Relaxed structures from a DFT study of one Pd atom on free-standing pristine monolayer InSe

They can include metastable forms and reference structures, such as a clean host or a free molecule. Learned potentials proposed many of the starting structures, and made any amorphous part.

A slab (In32PdSe32), relaxed in r2SCAN+rVV10:
65
Lattice="16.0297 0 0 -8.0149 13.8821 0 0 0 19" pbc="T T F"
Se 2.035 1.139 6.278
Se 13.993 1.139 6.278
Se 6.012 1.154 6.315
Se 10.016 1.154 6.314
Se 4.008 4.629 6.311
Se 8.012 4.629 6.309
Se 12.018 4.63 6.309
Se -0.002 4.664 6.279
Se -2.003 8.102 6.313
Se 2 8.101 6.316
Se 6.01 8.098 6.309
Se 10.016 8.099 6.309
Se -4.005 11.569 6.314
Se -0.002 11.569 6.322
Se 4.001 11.569 6.316
Se 8.013 11.567 6.31
In -0.001 2.313 7.433
In 4.015 2.318 7.591
In 8.014 2.316 7.588
In 12.013 2.318 7.59
In -2.013 5.79 7.589
In 2.009 5.789 7.591
In 6.012 5.787 7.588
In 10.013 5.787 7.588
In -4.011 9.254 7.588
In -0.002 9.256 7.599
In 4.008 9.254 7.589
In 8.013 9.252 7.588
In -6.012 12.717 7.589
In -2.006 12.725 7.599
In 2.001 12.726 7.6
In 6.008 12.717 7.591
In -0.001 2.314 10.19
In 4.024 2.314 10.38
In 8.014 2.314 10.373
In 12.003 2.315 10.379
In -2.015 5.802 10.378
In 2.01 5.799 10.38
In 6.01 5.786 10.376
In 10.013 5.786 10.375
In -4.01 9.255 10.373
In -0.003 9.256 10.386
In 4.006 9.255 10.375
In 8.011 9.253 10.376
In -6.003 12.708 10.377
In -2.005 12.725 10.386
In 2.001 12.726 10.387
In 6.001 12.712 10.38
Se 2.048 1.128 11.645
Se 13.984 1.136 11.644
Se 12.019 4.629 11.65
Se -0.004 4.676 11.643
Se 10.016 8.098 11.65
Se 6.025 1.157 11.659
Se 10.003 1.159 11.659
Se 4.005 4.628 11.652
Se 8.012 4.628 11.651
Se -2.014 8.111 11.659
Se 2.009 8.109 11.658
Se 6.009 8.098 11.652
Se -4.002 11.555 11.659
Se -0.001 11.568 11.66
Se 4 11.557 11.659
Se 8.013 11.568 11.65
Pd 0.012 2.311 12.722

A slab (In32PdSe32), relaxed in r2SCAN+rVV10:
65
Lattice="16.0297 0 0 -8.0149 13.8821 0 0 0 19" pbc="T T F"
Se 6.013 1.137 6.75
Se 10.012 1.138 6.749
Se 3.993 4.639 6.746
Se 8.013 4.626 6.739
Se 12.032 4.639 6.747
Se 5.993 8.103 6.747
Se 10.033 8.103 6.746
Se 1.971 1.138 6.837
Se 14.055 1.137 6.837
Se -0.001 4.619 6.782
Se -2.004 8.098 6.792
Se 2.001 8.097 6.792
Se -4.013 11.571 6.781
Se -0.001 11.566 6.795
Se 4.012 11.571 6.781
Se 8.014 11.605 6.836
In 4.014 2.32 7.997
In 8.011 2.311 8.02
In 12.012 2.318 7.995
In 6.009 5.785 8.016
In 10.015 5.786 8.016
In 8.012 9.247 7.995
In -0.001 2.342 8.126
In -2.001 5.778 8.056
In 1.998 5.78 8.059
In -4.011 9.26 8.059
In -0.002 9.253 8.07
In 4.005 9.261 8.059
In -5.984 12.709 8.126
In -2.009 12.721 8.064
In 2.009 12.723 8.063
In 5.983 12.709 8.126
In 4.056 2.343 10.768
In 8.014 2.318 10.806
In 11.973 2.342 10.766
In -2.009 5.785 10.846
In 2.003 5.783 10.848
In 6.007 5.784 10.802
In 10.016 5.784 10.801
In 8.016 9.2 10.766
In -4.01 9.256 10.849
In 4.009 9.256 10.848
In -0.002 2.397 10.918
In 0.001 9.255 10.854
In -5.942 12.686 10.919
In -2.008 12.729 10.854
In 2.003 12.73 10.853
In 5.937 12.685 10.919
Pd 8.01 13.88 12.02
Se 6.021 1.175 12.094
Se 10.006 1.175 12.093
Se 4.024 4.631 12.093
Se 8.011 4.631 12.074
Se 12.001 4.631 12.09
Se -2.008 8.097 12.118
Se 2.007 8.097 12.12
Se 6.017 8.081 12.089
Se 10.011 8.081 12.091
Se -0.002 11.573 12.119
Se -0.003 4.687 12.18
Se -3.961 11.541 12.184
Se 3.956 11.541 12.183
Se 2.183 1.264 12.257
Se 13.842 1.266 12.261
Se 8.014 11.358 12.261

A slab (In32PdSe32), relaxed in r2SCAN+rVV10:
65
Lattice="16.0297 0 0 -8.0149 13.8821 0 0 0 19" pbc="T T F"
Se 13.971 1.188 6.65
Se 8.014 11.507 6.65
Se 2.057 1.189 6.65
Se 6.008 1.167 6.846
Se 10.018 1.167 6.845
Se 4.014 4.622 6.845
Se 8.013 4.627 6.806
Se 12.012 4.622 6.844
Se -2.002 8.1 6.819
Se 1.999 8.1 6.819
Se 6.019 8.094 6.844
Se 10.008 8.094 6.844
Se -0.002 11.566 6.82
Se -0.002 4.611 6.887
Se -4.023 11.577 6.887
Se 4.02 11.577 6.888
In -0.002 2.225 7.996
In -6.089 12.77 7.997
In 6.086 12.77 7.996
In 3.963 2.289 8.099
In 8.013 2.331 8.107
In 12.064 2.29 8.097
In -2.025 5.794 8.11
In 2.022 5.794 8.111
In 6.025 5.776 8.107
In 10.002 5.776 8.106
In -4.011 9.233 8.11
In 4.008 9.233 8.11
In -0.002 9.256 8.105
In 8.013 9.305 8.098
In -1.988 12.738 8.113
In 1.984 12.739 8.112
Pd 16.028 0 9.497
In 3.964 2.289 10.903
In 8.014 2.332 10.89
In 12.064 2.29 10.902
In -2.025 5.793 10.886
In 2.02 5.793 10.887
In 6.024 5.776 10.89
In 10.002 5.775 10.888
In -4.011 9.233 10.886
In 4.008 9.233 10.886
In -0.001 9.255 10.895
In 8.014 9.303 10.902
In -1.989 12.738 10.889
In 1.984 12.738 10.888
In -0.002 2.223 11.002
In -6.092 12.771 11.003
In 6.088 12.771 11.003
Se -0.003 4.61 12.111
Se -4.025 11.577 12.111
Se 4.021 11.577 12.11
Se 6.01 1.167 12.154
Se 10.018 1.167 12.153
Se 4.014 4.623 12.154
Se 8.013 4.628 12.191
Se 12.012 4.623 12.153
Se -2.003 8.099 12.178
Se 2.001 8.099 12.178
Se 6.018 8.094 12.153
Se 10.009 8.093 12.153
Se -0.002 11.566 12.179
Se 13.97 1.188 12.349
Se 8.013 11.506 12.349
Se 2.056 1.189 12.35

A slab (In32PdSe32), relaxed in r2SCAN+rVV10:
65
Lattice="16.0297 0 0 -8.0149 13.8821 0 0 0 19" pbc="T T F"
Se 6.023 1.145 6.801
Se 14.011 1.145 6.8
Se 2.003 1.157 6.788
Se 10.017 1.158 6.828
Se 0.003 4.645 6.802
Se 4.002 4.645 6.802
Se 8.01 4.625 6.84
Se 12.025 4.625 6.84
Se -2.005 8.098 6.828
Se 2.002 8.096 6.839
Se 6.01 8.098 6.828
Se 10.017 8.103 6.84
Se -3.992 11.563 6.801
Se -0.004 11.57 6.839
Se 4.008 11.57 6.839
Se 7.996 11.563 6.801
In -0.065 2.35 8.084
In 8.01 2.305 8.106
In 12.025 2.305 8.106
In 4.07 2.35 8.085
In -1.996 5.786 8.106
In 2.002 5.774 8.106
In 6.001 5.786 8.106
In 10.017 5.785 8.109
In -4.003 9.262 8.106
In -0.004 9.254 8.108
In 4.009 9.254 8.108
In 8.008 9.262 8.106
In -6.013 12.651 8.085
In -2.014 12.731 8.106
In 2.002 12.728 8.108
In 6.019 12.731 8.106
Pd 2.001 1.157 9.5
In 8.01 2.305 10.894
In 12.024 2.305 10.894
In -0.066 2.35 10.915
In 4.07 2.35 10.915
In -1.996 5.786 10.894
In 2.003 5.775 10.894
In 6.001 5.786 10.894
In 10.017 5.785 10.892
In -4.003 9.263 10.894
In -0.004 9.254 10.892
In 4.009 9.254 10.892
In 8.008 9.263 10.894
In -6.013 12.651 10.915
In -2.014 12.731 10.894
In 2.002 12.729 10.892
In 6.019 12.731 10.894
Se 6.023 1.145 12.199
Se 14.011 1.145 12.199
Se 2.002 1.157 12.212
Se 10.017 1.158 12.172
Se 0.003 4.645 12.198
Se 4.002 4.645 12.198
Se 8.01 4.625 12.16
Se 12.025 4.625 12.16
Se -2.006 8.098 12.171
Se 2.002 8.096 12.161
Se 6.01 8.098 12.171
Se 10.017 8.103 12.16
Se -3.991 11.563 12.199
Se -0.004 11.57 12.161
Se 4.009 11.57 12.161
Se 7.996 11.563 12.199

A slab (In32PdSe32), relaxed in r2SCAN+rVV10:
65
Lattice="16.0297 0 0 -8.0149 13.8821 0 0 0 19" pbc="T T F"
Se 8.013 11.569 6.393
Se 2.012 1.179 6.722
Se 6.015 1.16 6.712
Se 10.012 1.16 6.712
Se 14.015 1.179 6.722
Se -0.001 4.626 6.717
Se 4.008 4.627 6.726
Se 8.014 4.622 6.712
Se 12.02 4.627 6.726
Se -2.007 8.099 6.717
Se 2.004 8.099 6.717
Se 5.996 8.079 6.722
Se 10.031 8.079 6.722
Se -3.985 11.566 6.722
Se -0.001 11.57 6.726
Se 3.982 11.566 6.722
In 8.013 9.285 7.878
In -6.038 12.711 7.878
In 6.035 12.711 7.877
In -0.001 2.319 8.009
In 4.024 2.317 8.005
In 8.014 2.314 7.999
In 12.003 2.317 8.005
In -2.002 5.787 7.997
In 1.999 5.787 7.997
In 6.017 5.768 8.005
In 10.011 5.768 8.005
In -4.005 9.253 8.009
In -0.001 9.251 7.997
In 4.002 9.253 8.009
In -1.994 12.74 8.005
In 1.991 12.74 8.005
Pd 8.013 11.569 9.186
In -0.001 2.311 10.786
In 4.007 2.298 10.786
In 8.014 2.314 10.789
In 12.02 2.298 10.786
In -2.003 5.786 10.783
In 2.001 5.785 10.783
In 6.024 5.792 10.786
In 10.003 5.792 10.786
In -4.011 9.257 10.786
In -0.001 9.253 10.783
In 4.008 9.256 10.786
In -2.018 12.734 10.786
In 2.016 12.734 10.786
In 8.013 9.47 10.916
In -6.198 12.618 10.916
In 6.196 12.618 10.916
Se 1.997 1.136 12.037
Se 14.03 1.136 12.037
Se 4.01 4.626 12.047
Se 12.018 4.626 12.047
Se 6.025 8.113 12.037
Se 10.002 8.114 12.037
Se -4.03 11.575 12.037
Se -0.001 11.573 12.046
Se 4.027 11.575 12.037
Se 6.013 1.159 12.07
Se 10.015 1.159 12.07
Se -0.001 4.627 12.06
Se 8.014 4.625 12.07
Se -2.006 8.099 12.06
Se 2.003 8.099 12.06
Se 8.014 11.569 12.607
